Relaxed point defects in YBi3O6 (R-3)

Each is one defect in a periodic cell, named by the atoms that it adds and removes. Nearby atoms may have rearranged, and its site needn't be the most stable one. Unless it was free, the lattice is the bulk crystal's, which may come from another functional.

O in place of one Bi atom (Bi17O37Y6, charge +1), loosely relaxed in r2SCAN:
60
Lattice="5.1894 -8.9883 0 -5.1894 -8.9883 0 0 0 -11.1256" pbc="T T T"
Y 4.95 -8.845 -11.024
O -1.434 -13.07 -10.502
O -0.256 -10.073 -10.5
O 1.856 -12.475 -10.426
O 2.859 -9.073 -10.207
Bi 0.923 -8.416 -9.758
Bi 1.678 -4.222 -9.761
Bi -2.657 -5.41 -9.67
O 0.425 -1.655 -9.648
Y 0.007 -11.882 -9.215
O 1.472 -6.405 -9.151
O -4.47 -7.794 -9.024
Bi 3.644 -11.124 -8.81
Bi -2.729 -9.435 -8.808
O -0.935 -4.471 -8.81
O -0.908 -7.829 -8.741
O 1.151 -9.997 -8.193
O -0.365 -17.045 -8.075
O -1.899 -11.572 -8.093
O 1.277 -13.257 -7.963
Y -0.076 -6.13 -7.431
O -0.281 -16.139 -6.946
O 4.011 -10.725 -6.717
O -3.156 -9.362 -6.738
Bi 1.095 -14.151 -6.064
O 1.112 -4.745 -6.091
Bi -2.365 -11.642 -6.007
Bi 1.478 -9.779 -6.045
O 0.904 -7.651 -6.049
O -1.83 -6.045 -6.032
Y 0.02 -0.086 -5.692
O -0.569 -10.397 -5.363
O -0.93 -13.223 -5.315
Bi 2.505 -6.293 -5.187
Bi -0.886 -3.58 -5.186
Bi -1.751 -8.022 -5.024
O 1.927 -12.406 -4.938
O 3.311 -8.592 -4.51
O 0.432 -1.929 -4.441
O -3.811 -7.992 -4.224
Y 0.087 -11.878 -3.727
O 1.812 -6.301 -3.169
O -0.59 -3.988 -2.954
O -1.304 -7.472 -2.917
O -1.768 -11.8 -2.452
O 0.936 -10.205 -2.513
Bi 2.758 -8.557 -2.425
Bi 0.748 -2.321 -2.339
Bi -3.679 -7.061 -2.215
O 0.628 -13.361 -2.07
Y -0.012 -5.932 -1.876
O 4.206 -10.201 -1.588
O -0.647 -16.314 -1.525
Bi -1.584 -13.733 -1.458
Bi 2.473 -12.422 -1.387
Bi -0.856 -9.46 -1.44
O -3.419 -8.725 -0.886
O -1.921 -5.359 -0.697
O 1.275 -4.449 -0.699
O 0.442 -7.777 -0.616

O in place of one Bi atom (Bi17O37Y6, charge +2, atomic moments summing to 0.9 μB), loosely relaxed in r2SCAN:
60
Lattice="5.1894 -8.9883 0 -5.1894 -8.9883 0 0 0 -11.1256" pbc="T T T"
Y 4.992 -8.985 -11.116
O -1.494 -13.03 -10.504
O 1.85 -12.458 -10.481
O -0.316 -10.035 -10.412
O 2.898 -9.114 -10.18
Bi 1.622 -4.199 -9.756
Bi 0.957 -8.446 -9.688
Bi -2.63 -5.387 -9.717
O 0.418 -1.666 -9.649
O 0.5 -16.585 -9.215
Y 0.006 -11.912 -9.249
O 1.478 -6.434 -9.124
Bi 3.614 -11.077 -8.817
Bi -2.627 -9.432 -8.777
O -0.896 -4.518 -8.826
O -0.887 -7.9 -8.612
O -0.554 -16.384 -8.339
O 1.197 -10.012 -8.171
O -1.849 -11.396 -8.115
O 1.284 -13.267 -7.996
Y -0.064 -6.153 -7.41
O -0.124 -16.229 -7.052
O 3.923 -10.462 -6.779
O -3.174 -9.354 -6.722
Bi 1.116 -14.088 -6.058
Bi -2.348 -11.568 -6.001
Bi 1.557 -9.788 -6
O 0.966 -7.652 -6.016
O 1.068 -4.773 -6.006
O -1.724 -5.896 -5.885
Y 0.052 -0.148 -5.547
O -0.883 -13.198 -5.446
O -0.644 -10.335 -5.249
Bi -0.837 -3.664 -5.185
Bi 2.481 -6.263 -5.112
Bi -1.714 -7.992 -4.999
O 1.882 -12.39 -4.932
O 3.303 -8.652 -4.483
O 0.594 -1.987 -4.467
O -3.785 -7.919 -4.227
Y -0.001 -11.91 -3.717
O 1.836 -6.286 -3.103
O -0.511 -4.076 -3.047
O -1.244 -7.573 -2.887
O -1.963 -12.076 -2.641
O 0.928 -10.342 -2.392
Bi 2.761 -8.65 -2.398
Bi 0.841 -2.453 -2.359
Bi -3.684 -7.041 -2.184
O 0.548 -13.402 -2.074
Y -0.022 -5.967 -1.853
O 4.175 -10.279 -1.66
O -0.627 -16.408 -1.587
Bi -1.615 -13.86 -1.436
Bi 2.413 -12.415 -1.449
Bi -0.853 -9.43 -1.38
O -3.362 -8.703 -0.856
O -1.939 -5.365 -0.737
O 1.206 -4.446 -0.682
O 0.414 -7.811 -0.563
